Relaxed surfaces of HgSnAs2 (I-42d)

Miller indices refer to the conventional cell with roughly a = 6.1 Å, c = 12.0 Å. A slab's termination, or an adsorbate's site, needn't be the most stable one. Unless it was free, the lattice is the bulk crystal's, which may come from another functional.

A (101) slab (24 As, 12 Hg and 12 Sn atoms), relaxed in r2SCAN+rVV10 with the first 22 atoms held:
48
Lattice="7.3969 0 0 -2.3325 11.1444 0 0 0 30.6362" pbc="T T F"
As -0.043 1.7 11.896
As 2.489 7.273 11.896
Hg 4.865 1.151 12.592
Hg 0 6.723 12.592
As 3.655 3.399 13.274
As -1.209 8.971 13.274
Hg 1.166 2.831 13.955
Hg 3.698 8.404 13.955
As -0.057 5.068 14.651
As 2.476 10.64 14.651
Sn 4.865 4.512 15.318
Sn 0 10.084 15.318
As 1.11 1.159 16
As 3.642 6.731 16
Sn 6.031 0.621 16.681
Sn 1.166 6.193 16.681
As 4.822 2.851 17.348
As -0.043 8.423 17.348
Hg 2.332 2.301 18.044
Hg 4.865 7.874 18.044
As 1.123 4.55 18.726
As 3.655 10.122 18.726
As 6.231 2.683 7.573
As 1.87 6.568 7.901
Hg 7.095 0.355 8.033
Hg -0.48 7.227 8.758
Hg 4.222 1.723 8.868
As 2.312 4.335 8.976
As 5.165 9.247 9.148
Sn 2.572 8.559 9.656
Sn -0.055 3.435 9.879
As 1.344 10.95 10.486
As 6.039 5.568 10.617
Sn 3.559 5.03 11.226
Sn -1.169 10.589 11.226
Hg 1.237 9.415 19.411
Hg 5.995 3.988 19.538
As 2.426 0.538 20.024
As 4.758 6.268 20.188
Sn 7.334 0.217 20.734
Sn 2.271 5.589 20.796
As 0.815 7.715 21.37
Sn 3.654 2.248 21.574
As 6.727 2.642 21.719
Hg 2.765 8.892 22.44
As 1.552 3.613 22.47
Sn 5.826 7.158 22.558
As 5.05 9.791 22.875

A (101) slab (12 As, 6 Hg and 6 Sn atoms), relaxed in r2SCAN+rVV10 with the first 10 atoms held:
24
Lattice="6.1206 0 0 -3.0603 6.7342 0 0 0 29.9402" pbc="T T F"
As 1.53 5.991 11.896
Hg 3.06 3.953 12.592
As 1.514 1.922 13.274
Hg 0 6.624 13.955
As -1.53 4.586 14.651
Sn 0 2.562 15.318
As 4.607 0.531 16
Sn 3.06 5.234 16.681
As 1.53 3.21 17.348
Hg 3.06 1.171 18.044
As 1.115 4.661 7.46
Hg 2.9 6.341 7.966
Hg 2.839 3.229 8.758
As 1.697 0.761 9.206
Sn 0.076 5.341 9.818
As -1.446 3.319 10.544
Sn 0.041 1.241 11.239
As -1.584 5.861 18.663
Hg 0.141 4.01 19.453
As 4.756 1.884 20.034
Sn 2.977 6.42 20.741
Sn 2.606 2.254 21.479
As 0.921 4.977 21.745
As -0.935 6.548 22.385

A (103) slab (32 As, 16 Hg and 16 Sn atoms), relaxed in r2SCAN+rVV10:
64
Lattice="6.1206 0 0 0 21.9338 0 0 0 27.6714" pbc="T T F"
As 2.337 6.386 7.542
As 4.484 0.219 7.814
As 1.48 10.744 7.973
Sn 5.476 19.652 8.277
As 3.945 4.732 8.392
As 1.165 15.307 8.466
Sn 2.928 8.671 8.613
Hg 2.457 13.057 8.758
Hg 0.047 6.009 8.872
Hg 0.05 1.569 9.046
As 1.799 19.597 9.299
Hg 2.885 16.742 9.618
As 5.006 8.379 10.045
Sn 3.067 21.8 10.005
Sn 0.047 10.708 10.19
As 4.614 12.813 10.38
As 1.75 2.008 10.835
Sn 0.053 14.893 10.816
Sn 3.139 4.287 10.869
As 1.365 6.142 11.35
As 4.74 17.071 11.33
Hg 0.253 19.273 11.405
Hg 3.015 8.152 11.9
As 4.628 21.206 12.042
As 1.602 10.367 12.277
Hg 3.293 12.414 12.607
Hg 5.995 1.389 12.736
As 1.629 14.479 12.901
As 4.606 3.619 12.961
Sn 3.099 16.608 13.362
Sn 0.044 5.662 13.537
As 1.525 18.727 13.666
As 4.585 7.725 14.006
Sn 3.104 20.79 14.134
Sn 0.039 9.844 14.309
As 1.545 0.899 14.711
As 4.69 11.972 14.771
Hg 2.934 3.129 14.936
Hg 0.233 14.037 15.064
As 4.662 16.084 15.394
As 1.568 5.245 15.629
Hg 6.076 18.3 15.771
Hg 3.313 7.178 16.266
As 1.68 9.38 16.341
As 4.425 20.31 16.322
Sn 0.078 0.231 16.802
As 4.81 2.51 16.837
Sn 3.113 11.558 16.855
As 1.554 13.639 17.292
Sn 3.107 15.743 17.482
As 1.946 18.073 17.626
Sn 0.007 4.651 17.667
Hg 5.946 9.709 18.053
As 4.859 6.854 18.372
Hg 3.11 2.949 18.625
Hg 3.107 20.442 18.799
Hg 5.518 13.394 18.913
Sn 5.989 17.78 19.059
As 4.225 11.144 19.205
As 0.885 21.719 19.279
Sn 2.415 6.799 19.394
As 4.54 15.708 19.699
As 1.423 4.298 19.858
As 5.397 20.066 20.129

A (211) slab (16 As, 8 Hg and 8 Sn atoms), relaxed in r2SCAN+rVV10 with the first 12 atoms held:
32
Lattice="7.3969 0 0 -0.1997 11.3841 0 0 0 24.6067" pbc="T T F"
Hg 6.031 5.67 10.476
As 3.542 6.486 10.824
Hg 4.865 1.601 11.143
As 2.376 2.426 11.469
Sn 3.499 8.916 11.81
As 1.023 9.723 12.129
Sn 2.332 4.847 12.477
As 7.254 5.646 12.818
Hg 1.166 0.778 13.144
As 6.074 1.594 13.492
Hg 7.197 8.093 13.812
As 4.708 8.918 14.138
As 2.388 4.037 7.363
Sn 5.007 4.413 7.377
As 0.92 0.085 7.947
As 6.9 7.318 8.529
Hg 3.022 10.84 8.668
Hg 1.769 6.17 8.77
Sn 1.177 2.508 9.112
As 6.053 3.178 9.448
Sn -0.077 9.584 9.704
As 4.897 10.504 10.282
Sn 6 3.948 14.571
As 3.519 5.039 14.852
Sn 4.754 11.376 15.143
Hg 2.814 7.735 15.438
As 2.575 0.955 15.471
Hg 1.774 3.53 16.015
As 0.54 8.126 16.487
Sn 0.755 10.67 16.464
As 6.838 3.185 17.042
As 6.349 0.76 17.334

A (001) slab (24 As, 12 Hg and 12 Sn atoms), relaxed in r2SCAN+rVV10:
48
Lattice="6.1206 0 0 0 12.2412 0 0 0 32.276" pbc="T T F"
As 4.008 2.297 7.084
As 2.108 3.905 7.059
Sn 6.102 3.107 8.608
Hg 2.323 5.763 8.79
Hg 3.396 0.584 8.928
Sn 5.248 8.363 8.953
As 4.805 10.825 9.901
As 4.765 4.901 10.049
As 1.452 7.76 10.195
As 1.421 1.661 10.292
Hg 3.236 3.324 11.476
Hg 3.283 9.341 11.487
Sn 0.07 12.197 11.688
Sn 0.156 6.108 11.803
As 4.55 1.501 13.04
As 4.605 7.637 13.126
As 1.634 10.648 13.123
As 1.642 4.522 13.239
Hg 6.092 2.936 14.58
Hg 0.042 9.132 14.622
Sn 3.101 12.236 14.635
Sn 3.147 6.098 14.688
As 1.585 1.53 16.138
As 1.619 7.651 16.138
As 4.691 10.745 16.118
As 4.691 4.556 16.158
Sn 3.101 3.065 17.641
Sn 3.147 9.204 17.588
Hg 6.092 0.124 17.696
Hg 0.042 6.169 17.654
As 1.642 10.779 19.037
As 4.55 1.56 19.236
As 1.634 4.653 19.153
As 4.605 7.665 19.15
Sn 0.156 9.194 20.473
Sn 0.07 3.104 20.588
Hg 3.283 5.961 20.789
Hg 3.236 11.978 20.8
As 1.421 1.4 21.984
As 1.452 7.541 22.081
As 4.765 10.4 22.227
As 4.805 4.476 22.375
Hg 3.396 2.476 23.348
Sn 5.248 6.939 23.323
Hg 2.323 9.538 23.486
Sn 6.102 12.195 23.668
As 4.008 0.764 25.192
As 2.108 11.397 25.217

A (110) slab (12 As, 6 Hg and 6 Sn atoms), relaxed in r2SCAN+rVV10:
24
Lattice="7.3969 0 0 -2.3325 7.0196 0 0 0 25.1228" pbc="T T F"
As -1.121 6.121 6.668
As 3.721 2.745 7.079
Hg 3.372 0.156 7.657
Sn 6.042 3.789 7.681
Hg -2.203 6.82 8.974
Sn 2.555 3.46 9.317
As 0.107 2.483 9.355
As 2.669 6.086 9.418
As -1.04 6.158 11.359
As 3.799 2.582 11.472
Hg -1.139 3.533 11.54
Sn 1.455 6.974 11.576
Sn -2.243 6.974 13.547
Hg 2.56 3.533 13.583
As 0.1 2.582 13.651
As 2.659 6.158 13.764
As -1.029 6.086 15.705
As 3.805 2.483 15.768
Sn -1.144 3.46 15.806
Hg 1.496 6.82 16.149
Sn 2.344 3.789 17.442
Hg 7.07 0.156 17.466
As 0.022 2.745 18.044
As 2.578 6.121 18.455

A (312) slab (24 As, 12 Hg and 12 Sn atoms), relaxed in r2SCAN+rVV10 with the first 16 atoms held:
48
Lattice="7.3969 0 0 -2.732 16.493 0 0 0 23.9652" pbc="T T F"
Hg 4.865 0.716 10.824
Hg 6.031 4.839 10.824
Sn -0.2 8.963 10.824
Sn 0.966 13.086 10.824
As 2.376 1.477 11.28
As 3.542 5.588 11.299
As 4.722 9.696 11.289
As -1.509 13.831 11.27
Sn 2.332 3.704 12.666
Sn 3.499 7.827 12.666
Hg 4.665 11.95 12.666
Hg -1.566 16.074 12.666
As 6.074 0.329 13.141
As -0.143 4.437 13.131
As 1.023 8.572 13.112
As 2.176 12.711 13.122
As 3.383 7.987 7.194
As 4.554 12.167 7.166
As 2.268 3.787 7.382
As -1.794 16.25 7.361
Sn 4.812 3.793 7.671
Sn 5.42 6.638 7.748
Hg 0.522 15.501 7.939
Hg -0.623 11.422 8.007
Hg 3.921 10.072 8.745
Sn 1.297 1.902 8.929
Hg 2.515 6.087 8.898
Sn 4.799 14.153 8.863
As -0.031 6.739 9.443
As 6.176 2.544 9.456
As 1.266 10.765 9.525
As 2.357 14.908 9.523
Sn 6.059 2.595 14.534
Hg 1.213 10.705 14.643
Sn 2.107 14.911 14.554
Hg -0.041 6.654 14.735
As 3.623 3.458 14.926
As -1.255 11.668 14.867
As -0.43 15.592 15.01
As 4.647 7.565 15.051
Sn 4.263 10.132 15.689
Hg 1.913 1.541 15.79
Hg 2.78 5.961 15.978
Sn -1.425 13.642 16.692
As -0.037 2.928 16.82
As 3.209 13.839 16.761
As 2.426 11.518 16.91
As 0.496 5.368 16.978

A (101) slab (24 As, 12 Hg and 12 Sn atoms), relaxed in r2SCAN+rVV10 with the first 24 atoms held:
48
Lattice="7.3969 0 0 -2.3325 11.1444 0 0 0 31.3177" pbc="T T F"
Hg 4.865 1.151 11.911
Hg 0 6.723 11.911
As 3.655 3.399 12.592
As -1.209 8.971 12.592
Hg 1.166 2.831 13.274
Hg 3.698 8.404 13.274
As -0.057 5.068 13.97
As 2.476 10.64 13.97
Sn 4.865 4.512 14.637
Sn 0 10.084 14.637
As 1.11 1.159 15.318
As 3.642 6.731 15.318
Sn 6.031 0.621 16
Sn 1.166 6.193 16
As 4.822 2.851 16.667
As -0.043 8.423 16.667
Hg 2.332 2.301 17.363
Hg 4.865 7.874 17.363
As 1.123 4.55 18.044
As 3.655 10.122 18.044
Hg 6.031 3.982 18.726
Hg 1.166 9.554 18.726
As 2.276 0.647 19.422
As 4.808 6.219 19.422
As 1.81 6.978 7.479
Hg -0.527 7.803 8.178
As 2.298 4.691 8.331
As 5.116 9.665 8.41
Sn 2.737 8.8 9.281
As 3.844 0.013 9.649
Sn 0.246 3.747 9.692
As 6.033 5.714 9.808
Sn -0.91 10.576 10.482
Sn 3.645 5.109 10.627
As 0.041 1.64 11.168
As 2.485 7.282 11.368
Sn 7.243 0.078 20.086
Sn 2.372 5.503 20.097
As 0.975 7.701 20.634
As 5.776 2.18 20.69
Sn -1.47 7.343 21.563
Sn 3.434 1.286 21.751
Hg 2.745 8.9 21.935
As 2.127 3.7 22.028
As 5.072 9.764 22.322
Hg -0.6 3.844 22.369
Hg 3.908 4.973 23.261
As -1.235 5.942 23.788
